Relaxed crystal structures

YCuGa6 (P4/mmm), relaxed in r2SCAN:
{"group": "P4/mmm", "cell": {"a": 4.346, "c": 7.551}, "sites": [["Y", "1a", 0, 0, 0], ["Cu", "1b", 0, 0, 0.5], ["Ga", "2h", 0.5, 0.5, 0.1567], ["Ga", "4i", 0, 0.5, 0.3302]]}

YPdGa6 (P4/mmm), relaxed in r2SCAN:
{"group": "P4/mmm", "cell": {"a": 4.287, "c": 7.964}, "sites": [["Y", "1a", 0, 0, 0], ["Pd", "1b", 0, 0, 0.5], ["Ga", "2h", 0.5, 0.5, 0.1489], ["Ga", "4i", 0, 0.5, 0.3264]]}

YPd2Ga3 (P6/mmm), relaxed in r2SCAN:
{"group": "P6/mmm", "cell": {"a": 5.308, "c": 4.245}, "sites": [["Y", "1a", 0, 0, 0], ["Pd", "2c", "1/3", "2/3", 0], ["Ga", "3g", 0.5, 0, 0.5]]}

YAuGa6 (P4/mmm), relaxed in r2SCAN:
{"group": "P4/mmm", "cell": {"a": 4.463, "c": 7.675}, "sites": [["Y", "1a", 0, 0, 0], ["Au", "1b", 0, 0, 0.5], ["Ga", "2h", 0.5, 0.5, 0.1551], ["Ga", "4i", 0, 0.5, 0.3195]]}

YMgGa6 (P4/mmm), relaxed in r2SCAN:
{"group": "P4/mmm", "cell": {"a": 4.678, "c": 7.268}, "sites": [["Y", "1a", 0, 0, 0], ["Mg", "1b", 0, 0, 0.5], ["Ga", "2h", 0.5, 0.5, 0.1656], ["Ga", "4i", 0, 0.5, 0.3149]]}

Y5PdAu4Ga30 (P4/m), relaxed in r2SCAN:
{"group": "P4/m", "cell": {"a": 9.932, "c": 7.692}, "sites": [["Y", "1a", 0, 0, 0], ["Y", "4j", 0.3944, 0.8013, 0], ["Pd", "1b", 0, 0, 0.5], ["Au", "4k", 0.3984, 0.8005, 0.5], ["Ga", "8l", 0.3002, 0.0994, 0.1548], ["Ga", "2h", 0.5, 0.5, 0.155], ["Ga", "8l", 0.1946, 0.9024, 0.3234], ["Ga", "4i", 0, 0.5, 0.3201], ["Ga", "8l", 0.5998, 0.7008, 0.32]]}

YAgGa6 (P4/mmm), relaxed in r2SCAN:
{"group": "P4/mmm", "cell": {"a": 4.492, "c": 7.577}, "sites": [["Y", "1a", 0, 0, 0], ["Ag", "1b", 0, 0, 0.5], ["Ga", "2h", 0.5, 0.5, 0.1571], ["Ga", "4i", 0, 0.5, 0.3212]]}

Y5PtAu4Ga30 (P4/m), relaxed in r2SCAN:
{"group": "P4/m", "cell": {"a": 9.914, "c": 7.721}, "sites": [["Y", "1a", 0, 0, 0], ["Y", "4j", 0.3949, 0.8013, 0], ["Pt", "1b", 0, 0, 0.5], ["Au", "4k", 0.3966, 0.8006, 0.5], ["Ga", "8l", 0.301, 0.0997, 0.1541], ["Ga", "2h", 0.5, 0.5, 0.1546], ["Ga", "8l", 0.1946, 0.9022, 0.3218], ["Ga", "4i", 0, 0.5, 0.321], ["Ga", "8l", 0.5988, 0.7011, 0.3205]]}

PrY4PtAu4Ga30 (P4/m), relaxed in r2SCAN:
{"group": "P4/m", "cell": {"a": 9.934, "c": 7.727}, "sites": [["Pr", "1a", 0, 0, 0], ["Y", "4j", 0.3949, 0.8014, 0], ["Pt", "1b", 0, 0, 0.5], ["Au", "4k", 0.3968, 0.7999, 0.5], ["Ga", "8l", 0.3026, 0.1003, 0.1547], ["Ga", "2h", 0.5, 0.5, 0.1544], ["Ga", "8l", 0.1955, 0.9019, 0.3229], ["Ga", "4i", 0, 0.5, 0.322], ["Ga", "8l", 0.5985, 0.7006, 0.3206]]}

PrY4Au5Ga30 (P4/m), relaxed in r2SCAN:
{"group": "P4/m", "cell": {"a": 9.997, "c": 7.68}, "sites": [["Pr", "1a", 0, 0, 0], ["Y", "4j", 0.3996, 0.7999, 0], ["Au", "1b", 0, 0, 0.5], ["Au", "4k", 0.4001, 0.7994, 0.5], ["Ga", "8l", 0.3017, 0.1005, 0.1555], ["Ga", "2h", 0.5, 0.5, 0.1548], ["Ga", "8l", 0.201, 0.8995, 0.3204], ["Ga", "4i", 0, 0.5, 0.3205], ["Ga", "8l", 0.5996, 0.6995, 0.3196]]}
